Relaxed structures: P42/mnm RuO2(110) on P-6m2 WC(10-10)

2 cells of RuO2(110) on 5 of WC(10-10), with [1-10] along [1-21-6]; the film is strained by +4.2% and +0.4% in the plane and −1.2% along its normal. The learned potential PET-MAD placed the film on the substrate, for up to three pairs of terminations. DFT then relaxed up to 6 Å on each side of the interface, with the rest of the substrate held and the rest of the film rigid, and the same atoms of each slab alone.

The interface (25 C, 32 O, 16 Ru and 25 W atoms), relaxed in r2SCAN+rVV10:
98
Lattice="-5.6658 2.9049 0 -2.8329 -5.8098 0 0 0 38.4" pbc="T T F"
W -5.668 -2.905 7.437
W -2.835 -2.905 7.437
W -5.668 0 7.437
W -2.835 0 7.437
W -0.002 0 7.437
C -4.253 -4.358 8.164
C -7.086 -1.453 8.164
C -4.253 -1.453 8.164
C -1.42 -1.453 8.164
C -4.253 1.452 8.164
W -2.834 -4.357 9.868
W -5.667 -1.452 9.868
W -2.834 -1.452 9.868
W -5.667 1.452 9.868
W -2.834 1.452 9.868
C -7.087 -2.905 10.724
C -4.254 -2.905 10.724
C -1.421 -2.905 10.724
C -4.254 0 10.724
C -1.421 0 10.724
W -5.666 -2.905 12.399
W -2.833 -2.905 12.399
W -5.666 0 12.399
W -2.833 0 12.399
W 0 0 12.399
C -4.249 -4.357 13.237
C -7.082 -1.452 13.237
C -4.249 -1.452 13.237
C -1.416 -1.452 13.237
C -4.249 1.452 13.237
W -2.836 -4.362 14.914
W -5.665 -1.45 14.905
W -2.831 -1.454 14.911
W -5.664 1.454 14.913
W -2.831 1.452 14.913
C -7.085 -2.904 15.749
C -7.082 -0.004 15.725
C -4.244 -2.907 15.756
C -4.248 -0.004 15.755
C -1.414 -0.002 15.769
W -5.672 -2.879 17.422
W -2.872 -2.914 17.411
W -5.647 -0.002 17.405
W -2.838 0.005 17.434
W -8.496 -2.903 17.469
C -1.407 -1.54 18.07
C -7.1 -1.408 18.059
C -4.133 1.478 18.086
C -4.375 -4.332 18.162
C -4.217 -1.416 18.266
O -1.136 -2.234 19.25
O -8.401 -2.761 19.465
Ru -5.491 -4.172 20.076
O -5.834 -2.143 20.346
O -3.65 -3.219 20.352
Ru -7.575 -1.246 20.431
Ru -4.071 -1.25 20.354
O -2.266 -0.354 20.463
O -4.486 0.747 20.506
Ru -6.153 1.761 20.708
O -6.889 0.145 21.62
O -8.191 -2.588 21.714
O -5.42 -4.119 22.236
O -4.013 -1.239 22.347
Ru -4.707 -2.677 23.493
O -1.554 -0.654 23.545
Ru -3.29 0.234 23.484
O -5.017 1.145 23.547
O -2.969 -3.554 23.575
Ru -8.228 -2.629 23.603
O -6.426 -1.753 23.576
Ru -6.825 0.245 23.56
O -5.413 -4.126 24.734
O -3.996 -1.221 24.734
O -8.249 -2.67 25.46
O -6.833 0.235 25.46
Ru -7.544 -1.218 26.65
Ru -6.127 1.687 26.65
Ru -5.418 -4.123 26.67
O -3.622 -3.215 26.66
O -5.799 -2.125 26.656
Ru -4.002 -1.218 26.67
O -2.205 -0.31 26.66
O -4.383 0.78 26.656
O -8.251 -2.672 27.832
O -6.834 0.233 27.832
O -5.422 -4.124 28.594
O -4.006 -1.22 28.594
Ru -8.257 -2.675 29.696
Ru -6.841 0.23 29.696
O -2.95 -3.594 29.837
O -6.482 -1.755 29.832
O -1.534 -0.689 29.837
O -5.065 1.15 29.832
Ru -4.715 -2.673 29.864
Ru -3.299 0.232 29.864
O -5.426 -4.125 30.908
O -4.01 -1.22 30.908

The strained slab of P42/mnm RuO2(110) alone (32 O and 16 Ru atoms), relaxed in r2SCAN+rVV10:
48
Lattice="-5.6658 2.9049 0 -2.8329 -5.8098 0 0 0 25.6" pbc="T T F"
O -7.986 -2.563 7.003
O -6.569 0.342 7.003
Ru -7.276 -1.111 8.038
Ru -5.859 1.794 8.038
O -3.371 -3.103 8.098
O -5.514 -2.025 8.097
O -1.955 -0.198 8.098
O -4.098 0.879 8.097
Ru -5.151 -4.016 8.223
Ru -3.735 -1.112 8.223
O -7.984 -2.563 9.315
O -6.568 0.342 9.315
O -5.15 -4.015 10.076
O -3.734 -1.11 10.076
O -2.699 -3.468 11.23
Ru -7.982 -2.562 11.227
O -6.182 -1.658 11.233
O -1.283 -0.563 11.23
Ru -6.566 0.342 11.227
O -4.766 1.247 11.233
Ru -4.441 -2.563 11.251
Ru -3.024 0.342 11.251
O -5.148 -4.016 12.437
O -3.732 -1.111 12.437
O -7.984 -2.56 13.163
O -6.568 0.345 13.163
Ru -5.154 -4.013 14.373
O -3.357 -3.105 14.363
O -5.534 -2.014 14.359
Ru -7.279 -1.108 14.353
Ru -3.737 -1.108 14.373
O -1.941 -0.2 14.363
O -4.118 0.89 14.359
Ru -5.862 1.797 14.353
O -7.986 -2.562 15.535
O -6.569 0.343 15.535
O -5.157 -4.014 16.297
O -3.741 -1.109 16.297
Ru -7.992 -2.564 17.399
Ru -6.576 0.341 17.399
O -2.685 -3.484 17.54
O -6.217 -1.644 17.535
O -1.269 -0.579 17.54
O -4.8 1.26 17.535
Ru -4.45 -2.562 17.567
Ru -3.034 0.343 17.567
O -5.162 -4.015 18.611
O -3.745 -1.11 18.611
